Relaxed surfaces of Ni7Pd3 (C2/m)

Miller indices refer to the conventional cell with roughly a = 13.2 Å, b = 3.7 Å, c = 5.2 Å, beta = 101.7°. A slab's termination, or an adsorbate's site, needn't be the most stable one. Unless it was free, the lattice is the bulk crystal's, which may come from another functional.

A (11-2) slab (28 Ni and 12 Pd atoms, net moment 25 μB), relaxed in RPBE:
40
Lattice="6.9292 0 0 3.0231 8.569 0 0 0 20.7636" pbc="T T F"
Pd 3.418 1.981 7.121
Pd 5.5 3.75 7.077
Pd 9.428 7.149 7.137
Ni 7.475 5.413 7.242
Ni 4.997 6.353 7.232
Ni 6.941 8.008 7.237
Ni 1.491 0.25 7.276
Ni 5.935 1.141 7.255
Ni 7.934 2.901 7.267
Ni 2.895 4.563 7.264
Ni 2.964 0.613 9.285
Ni 4.927 2.303 9.294
Ni 2.486 3.129 9.327
Ni 6.946 4.007 9.291
Ni 8.932 5.744 9.311
Pd 6.504 6.591 9.311
Ni 3.926 7.441 9.322
Ni 8.449 8.31 9.302
Pd 7.407 1.448 9.354
Pd 4.418 4.857 9.351
Pd 4.462 0.909 11.413
Ni 6.394 2.636 11.437
Pd 8.403 4.317 11.409
Ni 7.978 6.894 11.442
Ni 6.878 0.022 11.452
Ni 1.934 1.758 11.472
Ni 3.954 3.463 11.47
Ni 5.916 5.152 11.478
Ni 3.455 6.025 11.462
Pd 5.399 7.743 11.452
Ni 1.405 0.353 13.522
Ni 5.985 1.202 13.499
Ni 7.875 2.864 13.497
Ni 2.945 4.625 13.509
Ni 7.389 5.516 13.488
Ni 4.962 6.327 13.527
Ni 6.906 7.981 13.531
Pd 5.462 3.785 13.642
Pd 9.405 7.186 13.626
Pd 3.38 2.016 13.686

A (11-2) slab with O added as an adsorbate (28 Ni, 1 O and 12 Pd atoms, net moment 24.4 μB), relaxed in RPBE with the first 20 atoms held:
41
Lattice="6.9292 0 0 3.0231 8.569 0 0 0 20.7636" pbc="T T F"
Pd 5.5 3.75 5.827
Pd 3.418 1.981 5.871
Pd 9.428 7.149 5.887
Ni 1.491 0.25 6.026
Ni 5.935 1.141 6.005
Ni 7.934 2.901 6.017
Ni 2.895 4.563 6.014
Ni 7.475 5.413 5.992
Ni 4.997 6.353 5.982
Ni 6.941 8.008 5.987
Ni 2.964 0.613 8.035
Ni 4.927 2.303 8.044
Ni 6.946 4.007 8.041
Pd 7.407 1.448 8.104
Ni 2.486 3.129 8.077
Pd 4.418 4.857 8.101
Ni 8.932 5.744 8.061
Pd 6.504 6.591 8.061
Ni 3.926 7.441 8.072
Ni 8.449 8.31 8.052
Ni 6.871 0.023 10.187
Pd 4.448 0.901 10.174
Ni 1.932 1.771 10.204
Ni 6.388 2.636 10.179
Ni 3.94 3.462 10.207
Pd 8.393 4.337 10.166
Ni 5.91 5.152 10.218
Ni 3.467 6.024 10.223
Ni 7.98 6.9 10.18
Pd 5.396 7.737 10.219
Ni 1.352 0.433 12.241
Ni 5.953 1.212 12.246
Ni 7.855 2.891 12.24
Ni 2.938 4.64 12.252
Ni 7.424 5.472 12.307
Pd 3.347 2.037 12.423
Pd 5.431 3.75 12.372
Ni 4.935 6.335 12.38
Pd 9.441 7.212 12.353
Ni 6.918 8.048 12.375
O 6.45 6.597 13.402

A (11-2) slab with O added as an adsorbate (28 Ni, 1 O and 12 Pd atoms, net moment 24.7 μB), relaxed in RPBE with the first 20 atoms held:
41
Lattice="6.9292 0 0 3.0231 8.569 0 0 0 20.7636" pbc="T T F"
Pd 5.5 3.75 5.827
Pd 3.418 1.981 5.871
Pd 9.428 7.149 5.887
Ni 1.491 0.25 6.026
Ni 5.935 1.141 6.005
Ni 7.934 2.901 6.017
Ni 2.895 4.563 6.014
Ni 7.475 5.413 5.992
Ni 4.997 6.353 5.982
Ni 6.941 8.008 5.987
Ni 2.964 0.613 8.035
Ni 4.927 2.303 8.044
Ni 6.946 4.007 8.041
Pd 7.407 1.448 8.104
Ni 2.486 3.129 8.077
Pd 4.418 4.857 8.101
Ni 8.932 5.744 8.061
Pd 6.504 6.591 8.061
Ni 3.926 7.441 8.072
Ni 8.449 8.31 8.052
Pd 8.409 4.316 10.141
Ni 6.881 0.033 10.208
Pd 4.458 0.895 10.174
Ni 1.929 1.751 10.226
Ni 6.391 2.638 10.184
Ni 3.958 3.46 10.208
Ni 5.912 5.162 10.23
Ni 3.461 6.031 10.213
Ni 7.972 6.894 10.187
Pd 5.392 7.744 10.195
Ni 5.979 1.222 12.244
Ni 7.867 2.886 12.237
Ni 2.946 4.641 12.248
Ni 7.431 5.463 12.216
Ni 1.379 0.396 12.366
Pd 3.387 2.083 12.414
Pd 5.465 3.797 12.385
Ni 4.952 6.314 12.384
Pd 9.361 7.191 12.35
Ni 6.919 7.998 12.388
O 5.39 7.794 13.41

A (11-2) slab with CO added as an adsorbate (1 C, 28 Ni, 1 O and 12 Pd atoms, net moment 23.3 μB), relaxed in RPBE with the first 20 atoms held:
42
Lattice="6.9292 0 0 3.0231 8.569 0 0 0 20.7636" pbc="T T F"
Pd 5.5 3.75 5.827
Pd 3.418 1.981 5.871
Pd 9.428 7.149 5.887
Ni 1.491 0.25 6.026
Ni 5.935 1.141 6.005
Ni 7.934 2.901 6.017
Ni 2.895 4.563 6.014
Ni 7.475 5.413 5.992
Ni 4.997 6.353 5.982
Ni 6.941 8.008 5.987
Ni 2.964 0.613 8.035
Ni 4.927 2.303 8.044
Ni 6.946 4.007 8.041
Pd 7.407 1.448 8.104
Ni 2.486 3.129 8.077
Pd 4.418 4.857 8.101
Ni 8.932 5.744 8.061
Pd 6.504 6.591 8.061
Ni 3.926 7.441 8.072
Ni 8.449 8.31 8.052
Ni 6.877 0.019 10.194
Pd 4.456 0.896 10.171
Ni 1.935 1.763 10.215
Ni 6.392 2.632 10.182
Ni 3.947 3.458 10.215
Pd 8.396 4.331 10.166
Ni 5.914 5.15 10.22
Ni 3.462 6.023 10.212
Ni 7.983 6.894 10.184
Pd 5.397 7.736 10.207
Ni 5.98 1.197 12.246
Ni 7.875 2.877 12.243
Ni 1.388 0.392 12.259
Ni 2.95 4.626 12.255
Ni 7.402 5.508 12.301
Pd 3.374 2.014 12.429
Pd 5.451 3.757 12.375
Ni 4.992 6.337 12.355
Pd 9.449 7.191 12.361
Ni 6.906 7.984 12.351
C 6.465 6.594 13.633
O 6.468 6.576 14.827

A (11-2) slab with CO added as an adsorbate (1 C, 28 Ni, 1 O and 12 Pd atoms, net moment 23.3 μB), relaxed in RPBE with the first 20 atoms held:
42
Lattice="6.9292 0 0 3.0231 8.569 0 0 0 20.7636" pbc="T T F"
Pd 5.5 3.75 5.827
Pd 3.418 1.981 5.871
Pd 9.428 7.149 5.887
Ni 1.491 0.25 6.026
Ni 5.935 1.141 6.005
Ni 7.934 2.901 6.017
Ni 2.895 4.563 6.014
Ni 7.475 5.413 5.992
Ni 4.997 6.353 5.982
Ni 6.941 8.008 5.987
Ni 2.964 0.613 8.035
Ni 4.927 2.303 8.044
Ni 6.946 4.007 8.041
Pd 7.407 1.448 8.104
Ni 2.486 3.129 8.077
Pd 4.418 4.857 8.101
Ni 8.932 5.744 8.061
Pd 6.504 6.591 8.061
Ni 3.926 7.441 8.072
Ni 8.449 8.31 8.052
Ni 6.881 0.027 10.204
Pd 4.461 0.898 10.174
Ni 1.935 1.753 10.221
Ni 6.392 2.638 10.188
Ni 3.955 3.462 10.215
Pd 8.406 4.318 10.153
Ni 5.914 5.162 10.225
Ni 3.455 6.035 10.211
Ni 7.974 6.894 10.184
Pd 5.393 7.745 10.19
Ni 5.996 1.221 12.248
Ni 7.871 2.869 12.243
Ni 7.412 5.487 12.227
Ni 1.425 0.333 12.345
Ni 2.946 4.649 12.254
Pd 3.387 2.067 12.42
Pd 5.461 3.81 12.388
Ni 4.956 6.362 12.352
Pd 9.357 7.202 12.362
Ni 6.867 7.995 12.355
C 5.428 7.763 13.635
O 5.407 7.777 14.829

A (11-2) slab with CO added as an adsorbate (1 C, 28 Ni, 1 O and 12 Pd atoms, net moment 23.7 μB), relaxed in RPBE with the first 20 atoms held:
42
Lattice="6.9292 0 0 3.0231 8.569 0 0 0 20.7636" pbc="T T F"
Pd 5.5 3.75 5.827
Pd 3.418 1.981 5.871
Pd 9.428 7.149 5.887
Ni 1.491 0.25 6.026
Ni 5.935 1.141 6.005
Ni 7.934 2.901 6.017
Ni 2.895 4.563 6.014
Ni 7.475 5.413 5.992
Ni 4.997 6.353 5.982
Ni 6.941 8.008 5.987
Ni 2.964 0.613 8.035
Ni 4.927 2.303 8.044
Ni 6.946 4.007 8.041
Pd 7.407 1.448 8.104
Ni 2.486 3.129 8.077
Pd 4.418 4.857 8.101
Ni 8.932 5.744 8.061
Pd 6.504 6.591 8.061
Ni 3.926 7.441 8.072
Ni 8.449 8.31 8.052
Ni 6.884 0.015 10.204
Pd 4.465 0.9 10.171
Ni 1.939 1.762 10.218
Ni 6.396 2.637 10.182
Ni 3.95 3.464 10.219
Pd 8.395 4.332 10.166
Ni 5.917 5.154 10.224
Ni 3.455 6.035 10.212
Ni 7.987 6.897 10.179
Pd 5.408 7.744 10.207
Ni 6 1.223 12.239
Ni 7.882 2.876 12.244
Ni 2.96 4.609 12.249
Ni 1.405 0.362 12.266
Ni 7.4 5.516 12.315
Ni 4.921 6.313 12.258
Pd 3.382 2.01 12.431
Pd 5.465 3.779 12.382
Pd 9.416 7.198 12.426
Ni 6.901 7.973 12.358
C 7.525 6.811 13.722
O 7.558 6.79 14.909
